Relaxed structures: Ca2IrGaO6

In Ca2IrGaO6, one Ga atom in 4 was replaced by Al, Si or Ge. All runs used one cell of 40 atoms, in which the atoms and the lattice relaxed.

Ca2IrGaO6 (C2/m), spin-polarized, relaxed in r2SCAN:
{"group": "C2/m", "cell": {"a": 9.358, "b": 5.406, "c": 5.462, "beta": 125.52}, "sites": [["Ca", "4i", 0.25, 0.5, 0.264], ["Ga", "2a", 0, 0, 0], ["Ir", "2d", 0, 0.5, 0.5], ["O", "4i", 0.25, 0.5, 0.8442], ["O", "8j", 0.0523, 0.2493, 0.3032]]}

Ca2IrGaO6 (C2/m), spin-polarized, relaxed in PBEsol:
{"group": "C2/m", "cell": {"a": 9.318, "b": 5.39, "c": 5.458, "beta": 125.41}, "sites": [["Ca", "4i", 0.2493, 0, 0.7339], ["Ga", "2a", 0, 0, 0], ["Ir", "2d", 0, 0.5, 0.5], ["O", "4i", 0.2489, 0.5, 0.8472], ["O", "8j", 0.0548, 0.2493, 0.3059]]}

Ca2IrGaO6 (C2/m), spin-polarized, relaxed in r2SCAN+rVV10:
{"group": "C2/m", "cell": {"a": 9.332, "b": 5.384, "c": 5.456, "beta": 125.58}, "sites": [["Ca", "4i", 0.2499, 0, 0.7367], ["Ga", "2a", 0, 0, 0], ["Ir", "2d", 0, 0.5, 0.5], ["O", "4i", 0.2498, 0, 0.1555], ["O", "8j", 0.0523, 0.2493, 0.3029]]}

Ca2IrGaO6 (C2/m), spin-polarized, relaxed in HSE06:
{"group": "C2/m", "cell": {"a": 9.352, "b": 5.425, "c": 5.427, "beta": 125.34}, "sites": [["Ca", "4i", 0.2495, 0.5, 0.2647], ["Ga", "2a", 0, 0, 0], ["Ir", "2d", 0, 0.5, 0.5], ["O", "4i", 0.2496, 0.5, 0.8436], ["O", "8j", 0.052, 0.2497, 0.3066]]}

Al substituting for Ga in Ca2IrGaO6 (C2/m), 1 in 4, spin-polarized, relaxed in r2SCAN:
{"group": "C2/m", "cell": {"a": 10.891, "b": 10.767, "c": 9.335, "beta": 125.59}, "sites": [["Al", "2a", 0, 0, 0], ["Ca", "4i", 0.129, 0, 0.7495], ["Ca", "4i", 0.1351, 0.5, 0.7544], ["Ca", "8j", 0.1305, 0.2493, 0.2478], ["Ga", "2b", 0, 0.5, 0], ["Ga", "4h", 0, 0.251, 0.5], ["Ir", "4e", 0.25, 0.25, 0], ["Ir", "4i", 0.2491, 0, 0.4977], ["O", "4i", 0.0785, 0.5, 0.2518], ["O", "4i", 0.08, 0, 0.244], ["O", "8j", 0.0788, 0.2526, 0.7498], ["O", "8j", 0.1444, 0.1232, 0.0433], ["O", "8j", 0.1501, 0.1252, 0.55], ["O", "8j", 0.1519, 0.3757, 0.0534], ["O", "8j", 0.1527, 0.3747, 0.5549]]}

Al substituting for Ga in Ca2IrGaO6 (C2/m), 1 in 4, spin-polarized, relaxed in PBEsol:
{"group": "C2/m", "cell": {"a": 10.875, "b": 10.741, "c": 9.295, "beta": 125.47}, "sites": [["Al", "2a", 0, 0, 0], ["Ca", "4i", 0.1296, 0, 0.7496], ["Ca", "4i", 0.1363, 0.5, 0.7554], ["Ca", "8j", 0.1316, 0.2493, 0.2483], ["Ga", "2b", 0, 0.5, 0], ["Ga", "4h", 0, 0.2513, 0.5], ["Ir", "4e", 0.25, 0.25, 0], ["Ir", "4i", 0.249, 0, 0.4976], ["O", "4i", 0.0771, 0.5, 0.2529], ["O", "4i", 0.0786, 0, 0.2447], ["O", "8j", 0.0769, 0.2534, 0.7504], ["O", "8j", 0.1452, 0.1232, 0.0445], ["O", "8j", 0.1514, 0.1253, 0.5523], ["O", "8j", 0.1538, 0.3759, 0.0562], ["O", "8j", 0.1544, 0.3747, 0.5578]]}

Al substituting for Ga in Ca2IrGaO6 (C2/m), 1 in 4, spin-polarized, relaxed in r2SCAN+rVV10:
{"group": "C2/m", "cell": {"a": 10.877, "b": 10.727, "c": 9.309, "beta": 125.65}, "sites": [["Al", "2a", 0, 0, 0], ["Ca", "4i", 0.1286, 0, 0.7495], ["Ca", "4i", 0.1348, 0.5, 0.7545], ["Ca", "8j", 0.1302, 0.2493, 0.2479], ["Ga", "2b", 0, 0.5, 0], ["Ga", "4h", 0, 0.251, 0.5], ["Ir", "4e", 0.25, 0.25, 0], ["Ir", "4i", 0.2491, 0, 0.4978], ["O", "4i", 0.0782, 0.5, 0.2514], ["O", "4i", 0.0799, 0, 0.244], ["O", "8j", 0.0786, 0.2525, 0.7496], ["O", "8j", 0.1443, 0.1232, 0.0434], ["O", "8j", 0.1501, 0.1252, 0.5502], ["O", "8j", 0.1519, 0.3757, 0.0534], ["O", "8j", 0.1525, 0.3747, 0.5548]]}

Al substituting for Ga in Ca2IrGaO6 (C2/m), 1 in 4, spin-polarized, relaxed in HSE06:
{"group": "C2/m", "cell": {"a": 10.85, "b": 10.75, "c": 9.342, "beta": 125.37}, "sites": [["Al", "2a", 0, 0, 0], ["Ca", "4i", 0.1281, 0, 0.7494], ["Ca", "4i", 0.1342, 0.5, 0.7541], ["Ca", "8j", 0.1308, 0.2491, 0.2476], ["Ga", "2b", 0, 0.5, 0], ["Ga", "4h", 0, 0.2509, 0.5], ["Ir", "4e", 0.25, 0.25, 0], ["Ir", "4i", 0.2493, 0, 0.4979], ["O", "4i", 0.0794, 0.5, 0.2513], ["O", "4i", 0.0806, 0, 0.2438], ["O", "8j", 0.0786, 0.2522, 0.7502], ["O", "8j", 0.1474, 0.1232, 0.0448], ["O", "8j", 0.15, 0.1236, 0.5487], ["O", "8j", 0.1526, 0.3761, 0.5535], ["O", "8j", 0.1545, 0.3758, 0.0539]]}

Si substituting for Ga in Ca2IrGaO6 (C2/m), 1 in 4, spin-polarized, relaxed in r2SCAN:
{"group": "C2/m", "cell": {"a": 10.861, "b": 10.725, "c": 9.315, "beta": 125.63}, "sites": [["Ca", "4i", 0.1292, 0, 0.7472], ["Ca", "4i", 0.1359, 0.5, 0.7568], ["Ca", "8j", 0.1294, 0.251, 0.2474], ["Ga", "2b", 0, 0.5, 0], ["Ga", "4h", 0, 0.2511, 0.5], ["Ir", "4e", 0.25, 0.25, 0], ["Ir", "4i", 0.2478, 0, 0.493], ["O", "4i", 0.0706, 0, 0.2284], ["O", "4i", 0.0796, 0.5, 0.2536], ["O", "8j", 0.0791, 0.2504, 0.7495], ["O", "8j", 0.1399, 0.1194, 0.047], ["O", "8j", 0.1496, 0.1254, 0.5474], ["O", "8j", 0.1508, 0.3758, 0.0511], ["O", "8j", 0.1544, 0.3742, 0.5581], ["Si", "2a", 0, 0, 0]]}

Si substituting for Ga in Ca2IrGaO6 (C2/m), 1 in 4, spin-polarized, relaxed in PBEsol:
{"group": "C2/m", "cell": {"a": 10.846, "b": 10.691, "c": 9.276, "beta": 125.52}, "sites": [["Ca", "4i", 0.129, 0, 0.7456], ["Ca", "4i", 0.1361, 0.5, 0.7573], ["Ca", "8j", 0.1313, 0.2517, 0.2491], ["Ga", "2b", 0, 0.5, 0], ["Ga", "4h", 0, 0.2517, 0.5], ["Ir", "4e", 0.25, 0.25, 0], ["Ir", "4i", 0.2474, 0, 0.4922], ["O", "4i", 0.0698, 0, 0.2288], ["O", "4i", 0.0797, 0.5, 0.2562], ["O", "8j", 0.0771, 0.2525, 0.7502], ["O", "8j", 0.1409, 0.1201, 0.0478], ["O", "8j", 0.1493, 0.1254, 0.5475], ["O", "8j", 0.1535, 0.3766, 0.0555], ["O", "8j", 0.1557, 0.3744, 0.5613], ["Si", "2a", 0, 0, 0]]}

Si substituting for Ga in Ca2IrGaO6 (C2/m), 1 in 4, spin-polarized, relaxed in r2SCAN+rVV10:
{"group": "C2/m", "cell": {"a": 10.846, "b": 10.686, "c": 9.291, "beta": 125.69}, "sites": [["Ca", "4i", 0.1288, 0, 0.747], ["Ca", "4i", 0.1355, 0.5, 0.7568], ["Ca", "8j", 0.1292, 0.2512, 0.2475], ["Ga", "2b", 0, 0.5, 0], ["Ga", "4h", 0, 0.2511, 0.5], ["Ir", "4e", 0.25, 0.25, 0], ["Ir", "4i", 0.2477, 0, 0.4929], ["O", "4i", 0.0706, 0, 0.2286], ["O", "4i", 0.0795, 0.5, 0.2534], ["O", "8j", 0.0789, 0.2504, 0.7493], ["O", "8j", 0.1398, 0.1195, 0.047], ["O", "8j", 0.1495, 0.1254, 0.5475], ["O", "8j", 0.1508, 0.3759, 0.0513], ["O", "8j", 0.1543, 0.3742, 0.5583], ["Si", "2a", 0, 0, 0]]}

Si substituting for Ga in Ca2IrGaO6 (C2/m), 1 in 4, spin-polarized, relaxed in HSE06:
{"group": "C2/m", "cell": {"a": 10.806, "b": 10.75, "c": 9.292, "beta": 125.49}, "sites": [["Ca", "4i", 0.1294, 0, 0.7483], ["Ca", "4i", 0.1373, 0.5, 0.7574], ["Ca", "8j", 0.1289, 0.2493, 0.2458], ["Ga", "2b", 0, 0.5, 0], ["Ga", "4h", 0, 0.2508, 0.5], ["Ir", "4e", 0.25, 0.25, 0], ["Ir", "4i", 0.2484, 0, 0.4941], ["O", "4i", 0.0732, 0, 0.2329], ["O", "4i", 0.0812, 0.5, 0.2555], ["O", "8j", 0.0786, 0.2488, 0.7485], ["O", "8j", 0.1394, 0.1184, 0.0458], ["O", "8j", 0.1503, 0.3755, 0.0478], ["O", "8j", 0.1523, 0.1251, 0.5488], ["O", "8j", 0.1557, 0.3747, 0.5574], ["Si", "2a", 0, 0, 0]]}

Ge substituting for Ga in Ca2IrGaO6 (C2/m), 1 in 4, spin-polarized, relaxed in r2SCAN:
{"group": "C2/m", "cell": {"a": 10.903, "b": 10.787, "c": 9.353, "beta": 125.51}, "sites": [["Ca", "4i", 0.1312, 0.5, 0.7503], ["Ca", "4i", 0.1327, 0, 0.7472], ["Ca", "8j", 0.1314, 0.2525, 0.251], ["Ga", "2b", 0, 0.5, 0], ["Ga", "4h", 0, 0.2502, 0.5], ["Ge", "2a", 0, 0, 0], ["Ir", "4e", 0.25, 0.25, 0], ["Ir", "4i", 0.2487, 0, 0.4962], ["O", "4i", 0.0699, 0, 0.2387], ["O", "4i", 0.079, 0.5, 0.2507], ["O", "8j", 0.0784, 0.2487, 0.7495], ["O", "8j", 0.1486, 0.1224, 0.0564], ["O", "8j", 0.1508, 0.3754, 0.0498], ["O", "8j", 0.1509, 0.1256, 0.5498], ["O", "8j", 0.153, 0.3741, 0.5542]]}

Ge substituting for Ga in Ca2IrGaO6 (C2/m), 1 in 4, spin-polarized, relaxed in PBEsol:
{"group": "C2/m", "cell": {"a": 10.9, "b": 10.753, "c": 9.314, "beta": 125.45}, "sites": [["Ca", "4i", 0.1315, 0.5, 0.7508], ["Ca", "4i", 0.1333, 0, 0.7464], ["Ca", "8j", 0.1332, 0.2533, 0.2526], ["Ga", "2b", 0, 0.5, 0], ["Ga", "4h", 0, 0.2505, 0.5], ["Ge", "2a", 0, 0, 0], ["Ir", "4e", 0.25, 0.25, 0], ["Ir", "4i", 0.2486, 0, 0.4956], ["O", "4i", 0.0691, 0, 0.2399], ["O", "4i", 0.0788, 0.5, 0.2533], ["O", "8j", 0.0768, 0.2502, 0.7508], ["O", "8j", 0.1502, 0.1232, 0.0581], ["O", "8j", 0.1508, 0.1255, 0.5503], ["O", "8j", 0.1529, 0.376, 0.0543], ["O", "8j", 0.1539, 0.3743, 0.5572]]}

Ge substituting for Ga in Ca2IrGaO6 (C2/m), 1 in 4, spin-polarized, relaxed in r2SCAN+rVV10:
{"group": "C2/m", "cell": {"a": 10.888, "b": 10.746, "c": 9.327, "beta": 125.57}, "sites": [["Ca", "4i", 0.1308, 0.5, 0.7503], ["Ca", "4i", 0.1325, 0, 0.7471], ["Ca", "8j", 0.1312, 0.2526, 0.2511], ["Ga", "2b", 0, 0.5, 0], ["Ga", "4h", 0, 0.2502, 0.5], ["Ge", "2a", 0, 0, 0], ["Ir", "4e", 0.25, 0.25, 0], ["Ir", "4i", 0.2486, 0, 0.4961], ["O", "4i", 0.0697, 0, 0.2387], ["O", "4i", 0.0789, 0.5, 0.2505], ["O", "8j", 0.0782, 0.2486, 0.7493], ["O", "8j", 0.1486, 0.1224, 0.0565], ["O", "8j", 0.1507, 0.3754, 0.0499], ["O", "8j", 0.1507, 0.1256, 0.5498], ["O", "8j", 0.1529, 0.374, 0.5543]]}

Ge substituting for Ga in Ca2IrGaO6 (C2/m), 1 in 4, spin-polarized, relaxed in HSE06:
{"group": "C2/m", "cell": {"a": 10.855, "b": 10.809, "c": 9.335, "beta": 125.47}, "sites": [["Ca", "4i", 0.1332, 0.5, 0.7518], ["Ca", "4i", 0.1337, 0, 0.7493], ["Ca", "8j", 0.1302, 0.2513, 0.2484], ["Ga", "2b", 0, 0.5, 0], ["Ga", "4h", 0, 0.2502, 0.5], ["Ge", "2a", 0, 0, 0], ["Ir", "4e", 0.25, 0.25, 0], ["Ir", "4i", 0.249, 0, 0.4972], ["O", "4i", 0.0727, 0, 0.2426], ["O", "4i", 0.0804, 0.5, 0.2531], ["O", "8j", 0.0785, 0.2475, 0.7487], ["O", "8j", 0.1476, 0.1216, 0.0551], ["O", "8j", 0.1499, 0.375, 0.0471], ["O", "8j", 0.1533, 0.1249, 0.5512], ["O", "8j", 0.1546, 0.3747, 0.5535]]}
